Relaxed structures: Fm-3m TiN(100) on P213 PdGa(100)

5 cells of TiN(100) on 2 of PdGa(100), with [031] along [011]; the film is strained by +3.3% and +3.3% in the plane and −1.1% along its normal. The learned potential PET-MAD placed the film on the substrate, for up to three pairs of terminations. DFT then relaxed up to 6 Å on each side of the interface, with the rest of the substrate held and the rest of the film rigid, and the same atoms of each slab alone.

The interface (20 Ga, 30 N, 20 Pd and 30 Ti atoms), relaxed in r2SCAN+rVV10:
100
Lattice="4.8894 4.8894 0 -4.8894 4.8894 0 0 0 38.4" pbc="T T F"
Ga 1.675 1.848 7.556
Pd -4.107 4.258 7.609
Pd 0.782 4.258 7.609
Ga 1.675 6.737 7.556
Ga -1.65 4.172 8.246
Ga 3.239 4.172 8.246
Pd -0.738 1.752 8.457
Pd -0.738 6.641 8.457
Ga 0.75 3.23 9.94
Pd -3.159 5.651 9.95
Pd 1.731 5.651 9.95
Ga 0.75 8.119 9.94
Ga -0.777 0.781 10.821
Ga -0.777 5.671 10.821
Pd -1.739 3.185 10.889
Pd 3.151 3.185 10.889
Pd -4.193 4.193 12.296
Pd 0.696 4.193 12.296
Ga 1.677 1.677 12.367
Ga 1.677 6.566 12.367
Ga -1.711 4.142 13.233
Ga 3.194 4.18 13.2
Pd -0.728 1.762 13.32
Pd -0.693 6.655 13.283
Pd -3.165 5.594 14.719
Ga 0.715 3.216 14.775
Pd 1.747 5.599 14.77
Ga 0.785 8.092 14.822
Pd 3.107 3.146 15.57
Ga -0.773 5.582 15.567
Ga -0.71 0.807 15.704
Pd -1.752 3.156 15.841
Pd -4.104 4.234 17.221
Pd 0.622 4.174 17.192
Ga 1.562 1.758 17.287
Ga 1.647 6.584 17.305
Ga 3.103 4.256 17.758
Pd -0.769 6.774 17.824
Ga -1.696 4.409 18.228
Pd -0.836 1.753 18.298
N -0.707 1.566 20.439
N 2.191 2.563 20.429
Ti 0.365 3.562 20.418
N -1.715 4.496 20.358
Ti -3.694 5.467 20.424
N 1.236 5.499 20.441
Ti -0.726 6.508 20.421
N 0.255 8.43 20.444
Ti 3.221 4.528 20.461
Ti 2.118 7.409 20.457
N 0.256 3.534 22.439
Ti -1.708 4.51 22.45
N -3.656 5.488 22.448
Ti -0.711 1.592 22.479
Ti 2.206 2.554 22.483
N 3.183 4.512 22.476
Ti 1.23 5.484 22.499
N -0.734 6.464 22.455
N 2.206 7.445 22.453
Ti 0.238 8.425 22.508
Ti -3.656 5.482 24.549
N -0.727 1.581 24.571
N 2.203 2.553 24.584
Ti 0.25 3.541 24.553
N -1.705 4.508 24.566
Ti 3.191 4.508 24.561
N 1.225 5.487 24.589
Ti -0.735 6.468 24.559
Ti 2.198 7.441 24.55
N 0.252 8.422 24.592
N 0.248 3.534 26.64
N 3.182 4.511 26.64
N -3.663 5.489 26.64
N -0.73 6.467 26.64
N 2.204 7.445 26.64
Ti -0.728 1.574 26.662
Ti 2.206 2.552 26.662
Ti -1.706 4.508 26.662
Ti 1.228 5.486 26.662
Ti 0.25 8.419 26.662
N -0.73 1.578 28.744
N 2.204 2.556 28.744
Ti 0.249 3.532 28.724
N -1.708 4.511 28.744
Ti 3.182 4.51 28.724
Ti -3.663 5.487 28.724
N 1.226 5.489 28.744
Ti -0.729 6.465 28.724
Ti 2.204 7.443 28.724
N 0.248 8.423 28.744
Ti -0.73 1.577 30.694
Ti 2.204 2.555 30.694
Ti -1.708 4.511 30.694
Ti 1.226 5.489 30.694
Ti 0.248 8.423 30.694
N 0.249 3.535 30.845
N 3.183 4.513 30.845
N -3.662 5.49 30.845
N -0.728 6.468 30.845
N 2.205 7.446 30.845

The strained slab of Fm-3m TiN(100) alone (30 N and 30 Ti atoms), relaxed in r2SCAN+rVV10:
60
Lattice="4.8894 4.8894 0 -4.8894 4.8894 0 0 0 24" pbc="T T F"
N -0.737 1.558 6.763
N 2.197 2.536 6.763
N -1.715 4.492 6.763
N 1.219 5.47 6.763
N 0.241 8.404 6.763
Ti 0.241 3.513 6.911
Ti 3.174 4.491 6.911
Ti -3.671 5.469 6.911
Ti -0.737 6.447 6.911
Ti 2.196 7.425 6.911
Ti -0.737 1.558 8.897
Ti 2.197 2.536 8.897
N 0.241 3.514 8.858
Ti -1.715 4.492 8.897
N 3.174 4.492 8.858
N -3.671 5.47 8.858
Ti 1.219 5.47 8.897
N -0.737 6.447 8.858
N 2.196 7.425 8.858
Ti 0.241 8.403 8.897
Ti 0.24 3.514 10.945
Ti 3.174 4.492 10.945
Ti -3.671 5.47 10.945
Ti -0.738 6.448 10.945
Ti 2.196 7.426 10.945
N -0.737 1.558 10.98
N 2.196 2.536 10.98
N -1.715 4.492 10.98
N 1.218 5.47 10.98
N 0.241 8.403 10.98
N 0.24 3.517 13.031
N 3.173 4.494 13.031
N -3.672 5.472 13.031
N -0.738 6.45 13.031
N 2.195 7.428 13.031
Ti -0.737 1.557 13.053
Ti 2.197 2.535 13.053
Ti -1.714 4.491 13.053
Ti 1.219 5.468 13.053
Ti 0.241 8.402 13.053
N -0.739 1.561 15.136
N 2.195 2.539 15.136
Ti 0.24 3.515 15.116
N -1.717 4.494 15.136
Ti 3.173 4.492 15.116
Ti -3.672 5.47 15.116
N 1.217 5.472 15.136
Ti -0.738 6.448 15.116
Ti 2.196 7.426 15.116
N 0.239 8.406 15.136
Ti -0.739 1.56 17.085
Ti 2.195 2.538 17.085
Ti -1.717 4.494 17.085
Ti 1.217 5.472 17.085
Ti 0.239 8.405 17.085
N 0.241 3.518 17.237
N 3.174 4.495 17.237
N -3.671 5.473 17.237
N -0.737 6.451 17.237
N 2.196 7.429 17.237
